Relaxed structures: amorphous SiO2/HfO2 with an oxide layer of 75% Cs and 25% Al

Each slab has the added oxide between SiO2 below and HfO2 above. Learned potentials melted, quenched and relaxed it. DFT then relaxed only its middle, for up to 12 steps.

A slab (Al2Cs6Hf24O102Si24), relaxed in r2SCAN:
158
Lattice="10.5 0 0 0 10.5 0 0 0 30" pbc="T T F"
O 6.88 1.986 5.391
O 9.453 3.037 5.381
O 0.9 5.006 5.484
O 8.8 5.603 5.605
O 7.811 8.13 5.626
O 8.746 0.333 5.764
O 3.539 5.602 5.782
O 6.226 5.941 5.884
O 4.389 0.881 6.043
Si 8.409 1.913 5.967
Si 9.922 4.499 6.001
O 1.839 7.519 5.995
O 4.967 3.49 6.09
Si 2.026 5.938 6.248
Si 7.684 6.596 6.228
Si 5.539 1.998 6.314
O 10.185 8.838 6.314
O 2.057 10.131 6.295
Si 4.941 5.082 6.401
Si 8.664 9.329 6.375
Si 1.22 8.806 6.738
Si 3.386 0.126 7.085
O 8.416 2.32 7.538
O 10.035 4.465 7.63
O 1.813 5.718 7.849
O 7.998 6.759 7.842
O 3.985 9.291 7.771
O 5.978 1.661 7.86
O 8.048 9.364 7.895
O 4.933 5.23 8.004
O 3.024 1.074 8.328
O 1.68 3.224 8.427
O 1.264 8.725 8.359
Si 0.859 4.606 8.544
O 5.887 7.891 8.553
Si 7.259 2.281 8.653
Si 7.469 8.053 8.694
O 6.829 3.794 9.074
Si 4.512 8.521 9.072
Si 2.815 2.387 9.167
O 4.215 3.132 9.322
Si 5.301 4.307 9.271
O 3.179 7.765 9.711
Si 1.749 8.601 9.852
O 7.589 1.464 9.981
O 0.52 4.983 10.097
O 8.144 7.976 10.185
O 5.041 9.441 10.295
O 0.332 8.105 10.512
O 2.236 2.085 10.614
O 2.11 9.957 10.667
O 5.281 4.931 10.76
Si 9.376 8.643 11.06
O 9.125 10.222 11.107
O 2.84 5.377 11.279
Si 7.946 0.851 11.481
Si 1.279 5.111 11.544
Si 5.323 9.524 11.895
Si 4.186 4.786 11.983
O 6.624 10.494 12.018
Si 2.274 2.535 12.143
Cs 8.002 4.753 12.082
Si 2.372 10.172 12.261
O 3.724 3.244 12.444
O 1.137 3.693 12.369
O 0.706 6.273 12.469
O 3.964 10.218 12.537
O 8.39 1.899 12.551
O 9.481 8.117 12.623
O 5.531 8.189 12.727
O 1.923 1.137 12.907
O 1.531 8.964 12.935
O 4.815 5.502 13.224
Si 0.492 7.722 13.209
Al 5.053 7.071 14.079
O 3.481 7.407 14.782
O 0.518 7.463 14.768
Cs 7.675 9.369 14.777
O 6.407 6.931 15.12
Cs 9.232 2.127 15.719
Cs 4.342 4.159 15.843
Al 2.05 7.337 15.751
Cs 4.051 10.45 15.79
Cs 8.854 5.949 15.965
O 6.552 2.014 16.569
O 1.833 5.866 16.708
O 1.934 8.733 16.807
O 7.852 0.077 18.339
O 7.912 4.101 18.302
O 0.062 0.42 18.42
O 2.588 0.492 18.432
Hf 6.568 1.983 18.445
O 2.61 3.62 18.426
O 0.08 3.696 18.392
O 5.341 0.183 18.502
O 5.394 3.88 18.548
Hf 1.318 5.375 18.518
O 5.368 7.306 18.546
O 7.906 7.305 18.453
O 0.316 7.297 18.559
Hf 1.299 9.235 18.559
Hf 6.678 5.582 18.941
Hf 6.688 9.012 18.936
Hf 1.396 2.06 18.982
O 2.871 5.739 19.763
O 2.86 8.885 19.807
Hf 9.169 0.302 19.947
O 8.092 2.07 19.932
Hf 9.172 3.83 19.929
Hf 3.978 0.331 19.975
Hf 3.994 3.769 19.972
Hf 9.341 7.303 19.995
Hf 4.072 7.309 20.063
O 5.276 2.03 20.367
O 2.787 2.055 20.419
O 0.083 5.491 20.381
O 8.052 5.585 20.373
O 8.064 9.028 20.359
O 0.077 9.108 20.398
O 0.048 2.058 20.489
O 5.321 5.538 20.512
O 5.335 9.071 20.508
O 4.172 0.304 22.125
O 9.421 0.301 22.121
O 4.17 3.801 22.125
O 9.42 3.797 22.117
O 4.17 7.302 22.124
O 9.418 7.3 22.117
O 1.451 0.3 22.316
O 6.701 0.306 22.319
O 1.451 3.803 22.312
O 6.699 3.804 22.319
O 1.45 7.301 22.317
O 6.7 7.305 22.324
Hf 0.336 2.051 22.598
Hf 5.585 2.054 22.608
Hf 0.338 5.55 22.599
Hf 5.588 5.554 22.609
Hf 0.338 9.051 22.601
Hf 5.588 9.055 22.607
Hf 2.923 0.301 23.708
Hf 8.175 0.303 23.708
Hf 2.921 3.801 23.708
Hf 8.175 3.801 23.706
Hf 2.924 7.3 23.709
Hf 8.178 7.302 23.709
O 1.778 2.054 24.124
O 4.221 2.051 24.085
O 7.03 2.055 24.133
O 9.473 2.052 24.077
O 9.473 5.549 24.074
O 1.779 5.551 24.13
O 4.222 5.553 24.084
O 7.032 5.552 24.135
O 9.474 9.047 24.077
O 1.779 9.052 24.131
O 4.222 9.051 24.081
O 7.032 9.058 24.134

A slab (Al2Cs6Hf24O102Si24), relaxed in r2SCAN:
158
Lattice="10.5 0 0 0 10.5 0 0 0 31" pbc="T T F"
O 8.882 0.385 5.477
O 0.942 1.291 5.57
O 3.593 0.827 5.704
O 0.524 9.231 5.699
O 6.196 0.616 5.789
O 0.556 6.672 5.931
Si 10.387 0.167 6.057
O 2.601 3.229 6.212
Si 7.65 1.052 6.323
Si 2.325 1.642 6.313
O 7.774 2.646 6.27
O 9.667 4.363 6.428
O 2.803 8.039 6.436
O 5.389 7.23 6.619
Si 1.197 8.036 6.552
Si 4.857 0.524 6.688
O 7.023 5.058 6.693
Si 8.195 3.984 7.049
O 4.294 5.002 7.024
Si 0.125 5.529 6.998
Si 5.708 5.776 7.281
Si 4.173 8.086 7.296
Si 2.924 4.26 7.427
O 4.696 9.592 7.389
O 10.269 0.291 7.667
O 1.544 5.079 7.658
O 7.701 0.554 7.875
O 2.305 1.253 7.916
O 4.858 1.587 7.946
O 9.619 6.216 8.091
O 0.794 8.129 8.149
O 8.339 3.732 8.646
O 8.791 8.791 8.572
Si 8.999 10.402 8.577
Si 3.509 1.893 8.823
O 3.242 3.494 8.832
O 3.883 7.493 8.79
Si 9.894 7.629 8.828
O 5.988 5.991 8.868
Si 5.104 6.929 9.849
O 9.047 0.572 10.03
Si 8.054 3.984 10.201
O 3.569 1.306 10.296
O 6.438 3.711 10.397
O 9.907 7.432 10.474
O 5.823 8.225 10.498
O 8.22 5.534 10.555
Cs 2.03 9.27 10.945
O 9.315 3.255 10.982
O 4.778 5.863 11.043
O 1.459 2.395 11.271
Si 5.361 4.362 11.462
Si 8.898 6.602 11.538
Si 8.426 0.709 11.555
Si 3.054 2.192 11.582
O 3.947 3.538 11.606
O 7.721 9.779 11.741
Si 6.618 8.605 11.915
Si 10.478 2.583 11.956
O 7.345 1.768 12.059
O 7.645 7.382 12.2
O 9.857 1.087 12.326
O 3.329 1.26 12.836
O 9.657 5.946 12.785
O 6.149 4.3 12.861
O 5.546 8.942 13.028
O 0.249 3.518 13.217
Al 6.81 2.728 13.424
O 2.888 8.504 13.376
Al 9.51 4.568 13.838
Cs 2.603 5.659 13.985
Si 4.259 8.799 14.149
O 5.505 2.03 14.296
O 8.31 3.195 14.308
Si 4.03 1.39 14.353
O 4.15 10.343 14.823
Cs 0.977 10.173 14.977
O 2.952 2.326 15.103
O 4.676 7.739 15.245
O 9.446 4.889 15.567
Cs 5.777 5.254 15.822
Si 8.968 3.333 15.961
O 10.387 2.581 16.256
Hf 1.889 2.702 16.822
O 7.711 2.992 16.859
Cs 6.735 9.782 16.919
O 2.904 4.424 16.967
O 2.433 0.889 17.225
Cs 10.266 6.976 17.436
O 5.164 1.749 18.36
O 4.72 6.548 18.62
O 4.612 9.506 18.735
Hf 3.583 0.688 18.833
Hf 6.886 2.686 18.804
O 7.938 1.033 18.933
O 2.222 2.89 18.94
O 7.984 4.596 18.933
Hf 3.489 4.697 18.894
O 7.798 7.59 18.916
O 5.434 4.244 19.113
O 2.082 6.288 19.112
Hf 3.393 8.018 19.083
O 1.981 9.472 19.069
Hf 6.626 6.031 19.292
O 9.97 2.697 20.033
O 9.88 9.643 19.991
O 9.873 6.176 20.21
Hf 8.895 0.863 20.647
Hf 9.043 4.349 20.738
Hf 8.858 8.036 20.679
O 2.996 0.946 20.79
Hf 1.423 2.668 20.89
O 7.433 2.761 20.916
O 2.991 4.489 20.88
O 3.074 7.95 20.981
Hf 1.322 9.689 20.973
O 7.302 6.133 21.096
Hf 1.324 6.182 21.053
O 7.594 9.671 21.189
O 0.451 0.939 21.43
O 0.503 4.388 21.541
O 0.442 7.964 21.519
O 4.91 2.69 22.245
O 4.9 6.2 22.251
O 4.914 9.7 22.259
O 8.363 1.053 22.704
O 8.377 4.427 22.692
O 8.372 7.82 22.706
Hf 3.948 0.944 22.788
O 2.43 2.67 22.78
Hf 3.955 4.436 22.79
O 2.438 6.203 22.828
O 2.435 9.714 22.809
Hf 3.991 7.957 22.86
Hf 6.854 2.695 23.083
Hf 6.853 6.198 23.082
Hf 6.854 9.696 23.086
O 5.963 0.945 23.708
O 10.439 2.686 23.739
O 5.965 4.446 23.701
O 10.438 6.191 23.742
O 5.963 7.945 23.709
O 10.438 9.69 23.751
Hf 9.377 4.444 24.442
Hf 9.375 0.944 24.455
Hf 9.376 7.944 24.451
O 3.016 0.942 24.628
O 3.018 4.446 24.627
O 3.02 7.944 24.639
Hf 1.689 2.691 24.675
Hf 1.69 6.192 24.677
Hf 1.69 9.689 24.681
O 8.161 2.693 24.802
O 8.159 6.188 24.798
O 8.159 9.69 24.808
O 0.65 0.944 25.524
O 0.65 4.439 25.515
O 0.649 7.938 25.523

A slab (Al2Cs6Hf24O102Si24), relaxed in r2SCAN:
158
Lattice="10.5 0 0 0 10.5 0 0 0 30" pbc="T T F"
O 8.595 2.858 5.246
O 0.786 3.398 5.423
O 10.207 0.818 5.511
O 5.875 2.416 5.568
O 2.65 5.409 5.585
O 3.262 2.797 5.721
Si 10.053 2.413 5.849
O 3.583 8.041 5.795
O 1.741 9.798 5.787
O 4.184 0.282 6.007
Si 7.246 3.088 6.148
Si 2.167 3.931 6.126
O 9.866 8.601 6.205
Si 4.482 1.883 6.252
Si 0.245 10.005 6.321
O 7.181 4.684 6.43
O 5.073 6.066 6.359
Si 3.532 6.531 6.399
O 7.477 7.368 6.396
Si 3.209 9.513 6.382
Si 6.567 6.095 6.933
Si 8.673 8.107 7.229
O 10.048 2.59 7.459
O 7.49 2.323 7.557
O 4.572 2.184 7.841
O 2.063 4.099 7.76
O 2.935 6.519 7.919
O 0.291 10.341 7.911
O 3.147 9.309 7.985
O 8.343 9.506 8.024
Si 8.811 2.454 8.479
O 8.938 7.068 8.498
O 6.499 6.269 8.554
Si 2.335 5.307 8.831
Si 9.527 10.202 8.921
O 9.014 1.149 9.414
Si 5.043 1.646 9.35
O 8.837 3.751 9.434
Si 7.641 6.903 9.5
Si 3.112 8.845 9.502
O 5.585 0.079 9.637
O 0.91 5.571 9.562
O 4.532 8.12 9.751
O 6.239 2.601 9.919
O 3.455 5.044 9.946
O 1.702 8.149 9.888
O 7.11 8.318 10.076
O 9.846 9.365 10.234
O 3.782 2.001 10.332
Si 5.702 9.079 10.376
O 3.143 10.026 10.631
O 8.032 5.91 10.701
Si 8.686 4.441 10.874
Si 0.541 8.575 10.952
Si 0.709 5.765 11.165
Si 6.167 3.287 11.404
O 5.364 4.649 11.454
O 10.467 7.189 11.521
O 10.112 4.625 11.627
Si 3.722 5.191 11.588
O 7.729 3.538 11.838
Si 3.789 2.248 11.948
O 2.089 5.746 11.92
O 5.571 8.983 12.001
O 1.066 9.626 12.082
Si 2.643 10.041 12.172
O 3.235 3.7 12.34
O 4.29 6.602 12.335
O 5.393 2.188 12.373
O 2.905 1.074 12.673
Cs 10.216 1.74 12.947
Si 4.639 8.021 13.031
O 3.293 8.963 13.147
Cs 8.048 7.119 13.808
O 5.289 7.894 14.466
Cs 2.055 5.463 14.822
Cs 6.579 1.056 15.237
O 10.265 7.286 15.391
O 10.176 2.002 15.532
Al 5.194 7.59 16.287
Cs 9.424 4.651 16.49
O 6.399 6.334 16.637
O 3.488 7.152 16.592
O 8.521 9.896 16.608
Cs 3.195 0.137 16.845
O 0.614 9.972 16.892
Hf 10.077 8.303 16.954
O 5.768 9.114 17.016
Hf 9.804 1.009 17.108
O 8.09 2.31 17.482
O 2.593 4.409 17.503
O 8.433 7.672 18.006
Hf 2.877 6.243 18.254
O 0.938 7.412 18.346
Hf 7.324 9.488 18.273
O 0.53 1.702 18.644
Hf 6.796 6.255 18.572
O 4.752 6.737 18.757
O 5.812 4.322 18.945
O 0.427 4.501 18.934
O 6.198 0.962 19.022
Hf 7.202 2.841 19.117
Hf 2.005 3.29 19.118
O 8.902 0.041 19.186
O 8.221 4.922 19.314
O 3.244 1.639 19.469
O 6.648 8.092 19.587
O 3.214 4.674 20.018
O 2.849 7.714 20.089
Hf 0.935 7.922 20.285
Hf 10.119 1.064 20.37
Hf 4.793 1.092 20.458
O 8.688 2.595 20.454
Hf 9.789 4.445 20.482
Hf 4.847 7.824 20.513
Al 4.882 4.499 20.575
O 0.625 9.806 20.921
O 0.723 2.836 20.974
O 5.664 2.848 20.972
O 5.703 6.054 21.034
O 0.363 6.202 21.02
O 5.266 9.736 20.988
O 4.536 0.98 22.642
O 9.787 0.985 22.636
O 4.532 4.483 22.64
O 9.781 4.485 22.637
O 4.535 7.983 22.643
O 9.784 7.977 22.64
O 1.812 0.978 22.838
O 7.064 0.98 22.829
O 1.81 4.48 22.843
O 7.06 4.48 22.83
O 1.812 7.973 22.841
O 7.061 7.98 22.831
Hf 0.697 2.729 23.124
Hf 5.946 2.729 23.121
Hf 0.696 6.226 23.13
Hf 5.945 6.229 23.12
Hf 0.699 9.727 23.123
Hf 5.945 9.73 23.124
Hf 3.283 0.977 24.228
Hf 8.533 0.98 24.22
Hf 3.284 4.477 24.229
Hf 8.53 4.479 24.221
Hf 3.283 7.976 24.23
Hf 8.531 7.978 24.222
O 4.576 2.728 24.594
O 7.383 2.729 24.647
O 9.824 2.731 24.593
O 4.579 6.229 24.596
O 7.384 6.23 24.645
O 9.825 6.228 24.601
O 4.577 9.732 24.599
O 7.384 9.73 24.648
O 9.825 9.732 24.59
O 2.135 2.728 24.654
O 2.136 6.227 24.66
O 2.134 9.726 24.653

A slab (Al2Cs6Hf24O102Si24), relaxed in r2SCAN:
158
Lattice="10.5 0 0 0 10.5 0 0 0 30" pbc="T T F"
O 8.186 3.61 5.241
O 2.804 2.815 5.259
O 5.684 2.677 5.407
O 4.209 0.537 5.47
O 9.304 6.249 5.497
O 7.726 0.898 5.625
O 0.268 4.088 5.58
O 0.856 7.983 5.682
Si 4.201 2.12 5.832
Si 7.235 2.443 5.915
Si 9.264 4.665 5.914
O 8.827 8.846 5.923
O 6.186 9.282 5.903
O 3.549 8.567 5.99
Si 1.425 3.113 6.151
Si 9.853 7.605 6.233
Si 4.667 9.713 6.291
Si 7.643 9.903 6.316
O 0.707 1.694 6.545
Si 2.077 8.446 6.665
O 1.689 9.894 7.27
O 4.124 2.274 7.438
O 7.365 2.613 7.537
O 1.978 3.761 7.536
O 8.797 4.752 7.468
Si 0.971 0.713 7.828
O 2.145 7.383 7.898
O 10.065 7.369 7.86
O 4.688 10.034 7.88
O 7.71 10.076 7.927
Si 2.926 2.761 8.405
Si 7.881 3.848 8.455
O 10.11 0.345 8.59
O 1.993 1.491 8.835
Si 0.854 7.152 8.863
O 6.599 4.566 9.096
Si 8.64 10.458 9.18
Si 4.704 10.055 9.467
O 8.916 3.445 9.62
O 3.526 3.619 9.601
O 0.914 5.709 9.61
O 4.647 1.072 10.046
O 7.874 1.099 10.058
O 0.83 8.216 10.102
O 8.796 9.24 10.228
O 3.452 9.278 10.165
O 6 9.354 10.18
O 6.157 6.785 10.279
Si 6.463 5.243 10.559
Si 3.752 3.973 11.149
Si 8.973 3.861 11.181
Si 1.054 5.311 11.194
Si 6.08 8.085 11.204
O 5.214 4.619 11.361
O 7.871 5.054 11.36
O 0.005 4.151 11.537
O 2.562 4.935 11.601
Si 4.624 1.343 11.659
Si 7.66 1.358 11.652
Si 0.794 8.101 11.732
Si 3.551 9.132 11.796
Si 8.618 9.174 11.85
O 3.699 2.608 12.012
O 6.14 1.653 12.082
O 8.534 2.625 12.103
O 0.669 6.556 12.117
O 4.735 8.066 12.118
O 7.401 8.143 12.133
O 4.006 0.062 12.421
O 2.133 8.721 12.38
O 10.052 8.816 12.433
O 8.19 0.092 12.469
Cs 0.459 1.288 14.153
Cs 7.762 3.033 15.405
O 10.462 3.696 15.534
O 9.472 9.622 15.668
Cs 10.391 6.616 16.235
Cs 7.031 8.209 16.285
Cs 3.492 0.161 16.892
O 0.787 1.346 16.896
O 7.328 5.306 16.88
Cs 4.463 4.401 17.054
Hf 10.053 10.296 17.348
O 8.238 1.123 17.443
Hf 0.445 3.299 17.377
O 1.155 8.866 17.428
O 1.815 4.684 17.791
O 9.334 3.775 18.512
Hf 7.655 5.032 18.752
Hf 7.143 1.373 19.041
O 4.967 1.491 18.959
O 8.603 6.841 19.032
O 8.965 9.48 18.964
O 6.526 3.359 19.151
O 0.673 6.592 19.188
O 6.077 6.576 19.187
O 6.359 9.934 19.16
Hf 1.724 8.406 19.27
O 1.066 2.739 19.384
O 3.451 9.419 19.413
O 0.91 10.422 19.428
Al 1.983 5.267 19.522
O 3.041 6.811 19.725
Hf 7.316 8.252 19.752
O 3.576 4.439 20
Al 1.77 1.331 20.121
O 8.742 1.458 20.34
Hf 4.762 10.347 20.525
Hf 4.869 2.996 20.569
Hf 9.937 3.2 20.605
Hf 4.746 6.371 20.675
Hf 9.85 6.574 20.7
Hf 9.808 10.135 20.746
O 3.344 1.405 20.846
O 8.737 4.858 20.753
O 0.832 4.883 21.046
O 5.683 8.314 21.118
O 0.667 8.419 21.096
O 6.092 1.359 21.2
O 5.824 4.778 21.239
O 8.583 8.351 21.23
O 0.524 1.359 21.346
O 4.735 3.094 22.826
O 9.986 3.102 22.829
O 4.741 6.6 22.825
O 9.989 6.599 22.831
O 4.739 10.105 22.83
O 9.99 10.099 22.83
O 2.014 3.1 23.026
O 7.264 3.097 23.023
O 2.017 6.598 23.019
O 7.267 6.6 23.027
O 2.016 10.099 23.027
O 7.268 10.1 23.021
Hf 0.902 1.348 23.314
Hf 6.149 1.348 23.314
Hf 0.9 4.849 23.314
Hf 6.153 4.848 23.309
Hf 0.902 8.348 23.314
Hf 6.154 8.35 23.311
Hf 3.487 3.097 24.413
Hf 8.735 3.098 24.413
Hf 3.488 6.597 24.409
Hf 8.739 6.598 24.417
Hf 3.488 10.098 24.415
Hf 8.737 10.099 24.413
O 2.339 1.349 24.841
O 7.588 1.348 24.84
O 4.781 1.35 24.789
O 10.029 1.351 24.785
O 4.782 4.848 24.779
O 7.59 4.848 24.838
O 2.341 4.851 24.839
O 10.032 4.85 24.789
O 2.341 8.346 24.84
O 10.033 8.348 24.787
O 4.782 8.35 24.781
O 7.591 8.352 24.841

A slab (Al2Cs6Hf24O102Si24), relaxed in r2SCAN:
158
Lattice="10.5 0 0 0 10.5 0 0 0 30" pbc="T T F"
O 7.322 1.73 5.312
O 6.641 9.567 5.392
O 9.236 10.458 5.421
O 0.609 8.67 5.537
O 7.77 4.581 5.63
O 7.495 7.1 5.578
O 1.306 0.767 5.781
O 10.034 6.24 5.843
Si 7.697 0.242 5.864
O 2.22 6.694 6.037
O 4.83 7.526 5.98
Si 6.352 8.117 6.124
Si 0.179 10.134 6.075
Si 7.357 3.101 6.219
Si 8.454 5.959 6.22
O 3.028 2.708 6.251
O 4.219 4.967 6.34
Si 0.727 7.261 6.338
Si 3.73 6.478 6.604
O 5.844 3.1 6.836
Si 1.938 1.7 6.953
Si 4.263 3.494 7.007
O 8.655 2.882 7.147
O 7.672 0.173 7.498
O 6.643 8.289 7.707
O 0.143 10.117 7.706
O 0.671 2.4 7.754
O 8.443 6.073 7.853
O 0.541 7.594 7.938
O 2.887 0.908 8.039
O 3.634 6.554 8.202
Si 9.725 2.888 8.335
Si 7.491 9.409 8.507
O 3.903 3.24 8.599
Si 0.024 8.908 8.786
O 5.697 1.438 8.851
O 8.913 8.743 8.939
Si 4.078 1.649 8.967
O 10.012 4.357 8.969
O 8.702 1.83 9.258
Si 8.735 5.352 9.284
Si 7.14 1.346 9.669
O 7.631 4.26 9.819
Si 3.567 6.819 9.779
O 7.11 10.201 9.896
O 3.143 8.37 10.169
O 0.682 9.191 10.221
O 3.714 1.181 10.446
O 2.419 5.838 10.381
O 8.897 6.352 10.54
O 4.96 6.502 10.486
O 1.3 2.239 11.079
O 6.922 2.151 11.101
Si 7.928 3.453 11.242
Si 1.971 8.839 11.18
O 9.359 2.758 11.532
Si 2.599 1.432 11.572
O 0.441 4.808 11.732
Si 1.673 5.862 11.816
O 2.254 10.295 11.996
Si 0.325 3.175 12.086
Si 8.315 6.198 12.117
Si 5.257 6.419 12.11
O 1.511 7.524 12.094
O 6.825 6.869 12.175
O 7.897 4.599 12.377
O 5.006 4.774 12.455
O 3.398 2.446 12.6
Cs 9.212 9.94 12.717
O 2.538 5.124 12.992
O 4.441 7.395 13.038
Si 3.737 4.008 13.134
O 9.23 6.85 13.207
O 0.598 2.757 13.572
Cs 5.295 10.277 13.708
O 3.941 3.717 14.693
Cs 10.078 4.733 15.364
Cs 7.072 6.908 15.374
Cs 2.749 7.227 15.394
Cs 1.991 1.435 15.636
O 7.365 0.462 15.732
O 7.033 3.632 15.784
Hf 5.141 3.823 16.267
O 9.515 2.045 16.663
O 4.828 5.686 16.705
O 5.201 1.931 16.913
Hf 7.547 2.033 16.89
O 5.422 9.182 16.854
Al 7.055 9.792 17.009
O 8.509 8.833 17.259
O 0.981 3.641 18.221
O 3.664 3.782 18.316
O 3.378 7.31 18.336
O 0.59 7.566 18.306
O 0.641 0.255 18.37
O 7.013 0.455 18.405
O 6.129 3.884 18.433
O 3.68 0.296 18.548
Hf 10.29 2.176 18.502
O 5.998 7.3 18.617
Hf 9.956 9.081 18.639
Hf 4.659 5.657 18.719
Hf 4.568 8.897 18.67
Hf 4.673 2.073 18.877
O 8.45 2.668 19.01
O 8.38 5.72 19.631
Hf 2.028 3.919 19.93
Hf 1.85 7.244 19.882
Hf 2.087 0.253 19.989
Hf 7.379 4.058 19.975
Hf 7.339 7.332 20.027
O 8.342 9.154 19.983
O 3.182 5.582 20.113
Al 7.014 0.089 20.18
O 3.104 2.095 20.207
O 3.053 8.984 20.172
O 6.059 1.842 20.387
O 0.566 2.018 20.411
O 0.724 5.522 20.449
O 0.57 9.078 20.436
O 5.816 9.23 20.355
O 5.915 5.552 20.456
O 1.801 0.29 22.066
O 7.05 0.29 22.056
O 1.799 3.788 22.063
O 7.048 3.793 22.056
O 1.801 7.294 22.062
O 7.049 7.289 22.054
O 4.522 0.294 22.248
O 4.518 3.791 22.248
O 9.775 0.291 22.256
O 9.773 3.792 22.256
O 4.523 7.291 22.256
O 9.771 7.294 22.25
Hf 0.39 2.042 22.547
Hf 5.638 2.043 22.535
Hf 0.386 5.544 22.541
Hf 5.636 5.54 22.537
Hf 0.391 9.041 22.546
Hf 5.639 9.043 22.535
Hf 3.057 0.29 23.647
Hf 8.302 0.289 23.642
Hf 3.052 3.789 23.645
Hf 8.299 3.791 23.642
Hf 3.052 7.291 23.646
Hf 8.299 7.29 23.641
O 1.758 2.042 24.023
O 7.006 2.044 24.009
O 1.754 5.545 24.014
O 7.002 5.542 24.013
O 1.76 9.04 24.021
O 7.007 9.042 24.01
O 4.202 2.041 24.064
O 9.447 2.041 24.068
O 4.197 5.537 24.066
O 9.445 5.544 24.065
O 4.203 9.044 24.065
O 9.448 9.039 24.069

A slab (Al2Cs6Hf24O102Si24), relaxed in r2SCAN:
158
Lattice="10.5 0 0 0 10.5 0 0 0 30" pbc="T T F"
O 9.89 1.242 5.238
O 2.17 0.05 5.279
O 4.675 0.869 5.304
O 7.197 1.579 5.481
O 4.207 8.718 5.64
O 5.341 3.475 5.759
Si 0.76 0.581 5.931
Si 3.661 10.243 5.909
Si 5.706 1.906 6.024
O 4.379 6.017 6.018
O 2.787 3.875 6.12
Si 8.631 1.666 6.231
Si 4.265 4.461 6.473
Si 4.683 7.5 6.63
O 0.191 9.733 6.638
O 8.65 3.185 6.82
O 0.354 4.46 6.789
O 1.183 1.843 6.856
O 6.298 7.531 6.892
Si 1.56 3.396 7.068
O 8.454 5.859 7.195
Si 9.352 4.511 7.424
O 8.646 0.603 7.473
O 3.704 10.429 7.534
O 5.608 1.663 7.641
Si 7.62 7.162 7.779
O 8.622 8.437 7.776
Si 9.533 9.768 7.78
O 3.813 7.754 7.986
O 4.452 4.374 8.097
Si 4.726 0.668 8.564
O 2.054 3.38 8.613
O 9.582 4.357 9.02
Si 3.233 4.326 9.174
O 2.526 5.78 9.176
O 10.269 10.019 9.213
O 7.093 6.829 9.283
Si 3.29 7.177 9.384
O 5.688 10.119 9.355
O 3.806 1.395 9.672
O 2.169 8.097 10.115
O 10.333 6.668 10.193
O 4.576 6.896 10.297
Si 9.917 5.076 10.427
O 3.905 3.995 10.571
Si 6.16 6.912 10.613
Si 0.128 10.383 10.744
O 1.635 0.524 10.982
Si 0.904 7.569 11.014
Si 5.774 9.882 10.97
Si 3.233 0.872 11.098
O 0.78 4.414 11.096
O 6.339 8.395 11.295
O 9.47 0.826 11.394
O 7.563 2.841 11.416
O 8.723 5.001 11.465
O 0.189 8.945 11.547
O 4.237 10.133 11.523
O 6.852 0.354 11.644
O 6.467 5.749 11.658
Si 8.026 1.425 12.036
Si 4.035 3.595 12.129
Si 7.251 4.326 12.136
O 3.446 2.039 12.209
O 1.44 6.675 12.275
Si 1.353 5.044 12.491
O 5.53 3.746 12.676
O 2.829 4.456 12.889
O 8.222 1.458 13.621
O 0.275 4.647 13.615
Cs 8.359 8.742 13.627
O 7.879 4.282 13.695
Cs 0.798 1.549 13.961
Si 9.317 4.905 14.381
O 9.094 6.393 14.777
Hf 7.731 2.365 15.502
O 9.412 3.76 15.546
Cs 6.154 6.014 15.731
O 6.894 0.621 16.174
O 9.514 9.888 16.236
O 6.394 3.139 16.633
Cs 0.676 7.411 16.632
O 0.809 1.806 16.714
Cs 3.49 3.424 16.787
Al 7.845 9.805 16.856
O 6.925 8.381 17.046
Al 10.367 3.304 17.102
Cs 3.497 10.055 17.073
O 8.78 2.152 17.188
O 1.018 4.633 17.2
Hf 10.128 0.551 17.727
Hf 6.79 1.616 18.329
O 8.241 0.036 18.444
O 6.19 6.123 18.717
O 0.905 9.981 18.764
O 10.294 3.194 18.927
O 5.685 10.497 18.948
O 10.276 6.389 19.035
Hf 6.4 8.138 18.974
O 5.269 2.928 19.106
O 4.365 8.257 19.056
Hf 1.159 4.9 19.219
O 2.657 6.169 19.443
O 7.725 2.667 19.744
O 2.54 3.482 19.668
Hf 6.519 4.522 19.787
O 7.969 7.93 20.088
O 2.931 0.856 20.418
Hf 3.969 2.788 20.714
Hf 9.456 3.129 20.731
O 8.199 4.964 20.731
Hf 9.386 6.799 20.699
Hf 3.756 7.132 20.676
Hf 1.185 10.102 20.71
Hf 4.512 10.109 20.665
O 2.783 8.796 21.023
O 0.106 1.356 21.147
O 5.099 4.745 21.128
O 0.222 4.755 21.154
O 5.486 8.33 21.204
O 0.157 8.392 21.217
O 5.369 1.327 21.28
O 4.139 3.105 22.857
O 9.39 3.099 22.853
O 4.132 6.614 22.861
O 9.383 6.609 22.854
O 4.13 10.112 22.858
O 9.38 10.11 22.852
O 1.417 3.106 23.045
O 6.666 3.107 23.045
O 1.41 6.609 23.052
O 6.659 6.61 23.055
O 1.408 10.11 23.052
O 6.658 10.108 23.053
Hf 0.295 1.358 23.337
Hf 5.545 1.359 23.34
Hf 0.301 4.854 23.336
Hf 5.55 4.856 23.342
Hf 0.295 8.36 23.338
Hf 5.543 8.36 23.346
Hf 2.882 3.107 24.439
Hf 8.134 3.104 24.436
Hf 2.881 6.609 24.443
Hf 8.133 6.607 24.439
Hf 2.878 10.11 24.442
Hf 8.131 10.107 24.438
O 4.174 1.359 24.815
O 9.424 1.354 24.811
O 4.177 4.858 24.811
O 9.428 4.853 24.804
O 4.172 8.364 24.818
O 9.424 8.359 24.809
O 1.731 1.362 24.867
O 6.983 1.36 24.866
O 1.737 4.856 24.866
O 6.989 4.855 24.866
O 1.731 8.359 24.865
O 6.984 8.358 24.868
